Relaxed point defects in MgAl2C2 (P-3m1)

Each is one defect in a periodic cell, named by the atoms that it adds and removes. Nearby atoms may have rearranged, and its site needn't be the most stable one. Unless it was free, the lattice is the bulk crystal's, which may come from another functional.

One Al vacancy (Al71C72Mg36, charge -3), relaxed in r2SCAN:
179
Lattice="10.1181 -5.8417 -5.7848 0 11.6834 -5.7848 10.1181 5.8417 5.7848" pbc="T T T"
Mg 10.119 5.9 -11.509
Al 10.119 3.903 -9.513
Al 8.573 6.897 -9.36
Al 11.664 6.898 -9.359
Al 10.119 1.931 -7.794
Al 8.386 4.853 -7.812
Al 11.852 4.853 -7.812
Al 6.709 7.757 -7.812
Al 13.528 7.757 -7.811
C 10.119 -1.944 -7.376
C 8.425 0.965 -7.353
C 11.812 0.965 -7.353
C 6.707 3.855 -7.356
C 10.119 3.889 -7.358
C 13.53 3.855 -7.357
C 5.005 6.803 -7.356
C 15.233 6.803 -7.356
C 3.361 9.735 -7.353
C 6.74 9.74 -7.358
C 13.498 9.74 -7.357
C 16.876 9.735 -7.353
C 8.303 6.742 -7.3
C 11.934 6.741 -7.299
C 10.118 9.886 -7.298
Mg 10.119 6.087 -6.115
Mg 8.643 8.643 -6.112
Mg 11.601 8.645 -6.108
Mg 6.753 -0.02 -5.773
Mg 13.484 -0.02 -5.773
Mg 8.428 2.929 -5.79
Mg 11.809 2.929 -5.79
Mg 6.748 5.843 -5.828
Mg 13.49 5.842 -5.829
Mg 1.673 8.781 -5.774
Mg 5.064 8.756 -5.79
Mg 15.173 8.756 -5.79
Mg 18.565 8.78 -5.774
Mg 8.483 -2.949 -5.725
Mg 11.755 -2.949 -5.725
Mg 10.118 -0.105 -5.7
Mg 3.282 11.736 -5.701
Mg 16.955 11.736 -5.701
C 10.119 -3.894 -4.433
C 10.118 7.788 -4.29
C 8.446 -0.984 -4.191
C 11.791 -0.984 -4.19
C 6.737 1.946 -4.23
C 13.5 1.946 -4.23
C 10.118 1.964 -4.225
C 5.042 4.858 -4.232
C 8.402 4.857 -4.219
C 11.835 4.856 -4.219
C 15.194 4.858 -4.232
C 3.368 7.781 -4.23
C 6.722 7.767 -4.219
C 13.514 7.768 -4.22
C 16.869 7.782 -4.23
C 1.686 10.727 -4.192
C 5.074 10.701 -4.226
C 8.438 10.74 -4.22
C 11.799 10.739 -4.22
C 15.163 10.701 -4.225
C 18.552 10.727 -4.191
Al 5.054 0.971 -3.761
Al 8.43 0.982 -3.756
Al 11.807 0.982 -3.757
Al 15.183 0.971 -3.761
Al 3.362 3.888 -3.771
Al 6.728 3.896 -3.772
Al 10.118 3.944 -3.826
Al 13.508 3.896 -3.773
Al 16.874 3.889 -3.772
Al 1.682 6.812 -3.761
Al 5.052 6.8 -3.772
Al 8.433 6.815 -3.842
Al 11.803 6.815 -3.841
Al 15.184 6.8 -3.773
Al 18.555 6.812 -3.761
Al 3.38 9.73 -3.757
Al 6.788 9.711 -3.826
Al 10.118 9.735 -3.841
Al 13.449 9.711 -3.825
Al 16.857 9.731 -3.757
Al 5.068 12.655 -3.757
Al 8.442 12.67 -3.773
Al 11.795 12.67 -3.773
Al 15.17 12.655 -3.757
Al 6.752 -1.951 -3.729
Al 13.485 -1.951 -3.729
Al 10.119 -2.11 -3.573
Al 10.118 1.987 -2.052
Al 8.428 4.877 -2.069
Al 11.809 4.877 -2.069
Al 6.752 7.78 -2.069
Al 10.118 7.789 -2.084
Al 13.485 7.781 -2.069
Al 5.093 10.691 -2.052
Al 8.442 10.709 -2.069
Al 11.795 10.709 -2.069
Al 15.144 10.691 -2.052
Al 5.045 -0.965 -2.009
Al 15.192 -0.965 -2.009
Al 8.441 -0.925 -2.027
Al 11.795 -0.925 -2.027
Al 3.365 1.948 -2.026
Al 16.872 1.948 -2.026
Al 6.732 1.968 -2.033
Al 13.505 1.968 -2.033
Al 1.683 4.862 -2.025
Al 5.049 4.863 -2.036
Al 15.187 4.863 -2.036
Al 18.555 4.862 -2.026
Al 3.384 7.767 -2.034
Al 16.853 7.767 -2.034
Al 6.771 13.632 -2.034
Al 10.119 13.642 -2.037
Al 13.467 13.632 -2.033
C 1.688 0.974 -1.592
C 5.054 0.986 -1.568
C 8.416 1.028 -1.572
C 11.821 1.028 -1.572
C 15.182 0.986 -1.568
C 18.549 0.974 -1.592
C 3.368 3.893 -1.572
C 6.736 3.909 -1.569
C 10.119 3.922 -1.576
C 13.501 3.909 -1.569
C 16.869 3.893 -1.572
C 5.067 6.8 -1.569
C 8.439 6.82 -1.593
C 11.797 6.82 -1.594
C 15.17 6.801 -1.57
C 6.769 9.723 -1.576
C 10.119 9.728 -1.594
C 13.468 9.723 -1.577
C 8.45 12.659 -1.57
C 11.788 12.658 -1.57
C 10.119 15.584 -1.573
Mg 6.754 -0.001 -0.005
Mg 10.118 -0.002 -0.043
Mg 13.483 -0.001 -0.005
Mg 5.038 2.925 0.011
Mg 8.428 2.936 -0.026
Mg 11.809 2.935 -0.026
Mg 15.199 2.925 0.011
Mg 6.745 5.842 -0.023
Mg 10.118 5.849 -0.043
Mg 13.492 5.842 -0.023
Mg 5.07 8.752 -0.025
Mg 8.439 8.759 -0.043
Mg 11.798 8.759 -0.043
Mg 15.167 8.752 -0.025
Mg 6.76 11.679 -0.025
Mg 10.119 11.684 -0.023
Mg 13.477 11.679 -0.025
C 8.431 4.87 1.55
C 11.806 4.869 1.55
C 10.118 7.788 1.548
C 13.49 7.786 1.55
C 8.435 10.709 1.549
C 11.802 10.709 1.549
C 3.358 1.94 1.594
C 16.88 1.94 1.594
C 6.75 1.954 1.555
C 10.119 1.965 1.552
C 13.488 1.954 1.555
C 5.061 4.868 1.563
C 15.177 4.868 1.562
C 6.747 7.786 1.55
C 10.119 13.629 1.562
Al 6.747 3.899 2.024
Al 10.119 3.906 2.013
Al 13.491 3.899 2.024
Al 8.433 6.816 2.018
Al 11.804 6.816 2.018
Al 10.118 9.736 2.018
Al 8.436 4.875 3.758
Al 11.802 4.875 3.758
Al 10.118 7.79 3.765
